Relaxed crystal structures

TiRe2C2 (R-3m), relaxed in r2SCAN:
{"group": "R-3m", "cell": {"a": 2.869, "c": 23.298}, "sites": [["Ti", "3a", 0, 0, 0], ["Re", "6c", 0, 0, 0.1192], ["C", "6c", 0, 0, 0.2702]]}

NbRe2C2 (R-3m), relaxed in r2SCAN:
{"group": "R-3m", "cell": {"a": 2.886, "c": 23.912}, "sites": [["Nb", "3a", 0, 0, 0], ["Re", "6c", 0, 0, 0.1207], ["C", "6c", 0, 0, 0.2668]]}

TiW2C3 (P63/mmc), relaxed in PBEsol:
{"group": "P6_3/mmc", "cell": {"a": 2.963, "c": 15.854}, "sites": [["Ti", "2a", 0, 0, 0], ["W", "4f", "1/3", "2/3", 0.6615], ["C", "4f", "1/3", "2/3", 0.0802], ["C", "2c", "1/3", "2/3", 0.25]]}

Ti4Si2C3 (P-3m1), relaxed in r2SCAN:
{"group": "P-3m1", "cell": {"a": 3.059, "c": 13.322}, "sites": [["C", "1a", 0, 0, 0], ["Ti", "2d", "1/3", "2/3", 0.0903], ["C", "2d", "1/3", "2/3", 0.809], ["Ti", "2c", 0, 0, 0.2716], ["Si", "2d", "1/3", "2/3", 0.4284]]}

Ti9Si2C8 (P-3m1), relaxed in r2SCAN:
{"group": "P-3m1", "cell": {"a": 3.062, "c": 26.002}, "sites": [["Ti", "1a", 0, 0, 0], ["C", "2d", "1/3", "2/3", 0.0479], ["Ti", "2d", "1/3", "2/3", 0.9041], ["C", "2c", 0, 0, 0.1439], ["Ti", "2d", "1/3", "2/3", 0.1914], ["C", "2d", "1/3", "2/3", 0.7598], ["Ti", "2c", 0, 0, 0.2861], ["C", "2d", "1/3", "2/3", 0.3375], ["Ti", "2d", "1/3", "2/3", 0.62], ["Si", "2c", 0, 0, 0.4554]]}

Ti7Nb2Si2C8 (P-3m1), relaxed in r2SCAN:
{"group": "P-3m1", "cell": {"a": 3.072, "c": 26.264}, "sites": [["Ti", "1a", 0, 0, 0], ["C", "2d", "1/3", "2/3", 0.0476], ["Ti", "2d", "1/3", "2/3", 0.9053], ["C", "2c", 0, 0, 0.1428], ["Ti", "2d", "1/3", "2/3", 0.1896], ["C", "2d", "1/3", "2/3", 0.7621], ["Ti", "2c", 0, 0, 0.2847], ["C", "2d", "1/3", "2/3", 0.3334], ["Nb", "2d", "1/3", "2/3", 0.6183], ["Si", "2c", 0, 0, 0.4558]]}

Ti9C8As2 (P-3m1), relaxed in r2SCAN:
{"group": "P-3m1", "cell": {"a": 3.064, "c": 28.047}, "sites": [["Ti", "1a", 0, 0, 0], ["C", "2d", "1/3", "2/3", 0.0444], ["Ti", "2d", "1/3", "2/3", 0.9111], ["C", "2c", 0, 0, 0.1333], ["Ti", "2d", "1/3", "2/3", 0.1774], ["C", "2d", "1/3", "2/3", 0.7774], ["Ti", "2c", 0, 0, 0.2652], ["C", "2d", "1/3", "2/3", 0.3129], ["Ti", "2d", "1/3", "2/3", 0.6478], ["As", "2c", 0, 0, 0.4264]]}

Ti4C3As (P63/mmc), relaxed in PBEsol:
{"group": "P6_3/mmc", "cell": {"a": 3.092, "c": 21.984}, "sites": [["C", "2a", 0, 0, 0], ["Ti", "4f", "1/3", "2/3", 0.0542], ["C", "4f", "1/3", "2/3", 0.6132], ["Ti", "4e", 0, 0, 0.1621], ["As", "2c", "1/3", "2/3", 0.25]]}

Ti2Nb2C3As (P63/mmc), relaxed in PBEsol:
{"group": "P6_3/mmc", "cell": {"a": 3.156, "c": 22.089}, "sites": [["C", "2a", 0, 0, 0], ["Ti", "4f", "1/3", "2/3", 0.0533], ["C", "4f", "1/3", "2/3", 0.6102], ["Nb", "4e", 0, 0, 0.1623], ["As", "2c", "1/3", "2/3", 0.25]]}

Ti9Si2C8 (P63/mmc), relaxed in r2SCAN:
{"group": "P6_3/mmc", "cell": {"a": 3.062, "c": 52.031}, "sites": [["Ti", "2a", 0, 0, 0], ["C", "4f", "1/3", "2/3", 0.024], ["Ti", "4f", "1/3", "2/3", 0.5479], ["C", "4e", 0, 0, 0.0719], ["Ti", "4f", "1/3", "2/3", 0.0956], ["C", "4f", "1/3", "2/3", 0.62], ["Ti", "4e", 0, 0, 0.1429], ["C", "4f", "1/3", "2/3", 0.1687], ["Ti", "4f", "1/3", "2/3", 0.6899], ["Si", "4e", 0, 0, 0.2276]]}
